Relaxed structures from a DFT study of NiH (Fm-3m)

They can include metastable forms and reference structures, such as a clean host or a free molecule. Learned potentials proposed many of the starting structures, and made any amorphous part.

A crystal (1 H and 1 Ni atoms), relaxed in rev-vdW-DF2:
2
Lattice="0 1.8536 1.8536 1.8536 0 1.8536 1.8536 1.8536 0" pbc="T T T"
Ni 0 0 0
H 1.854 1.854 1.854
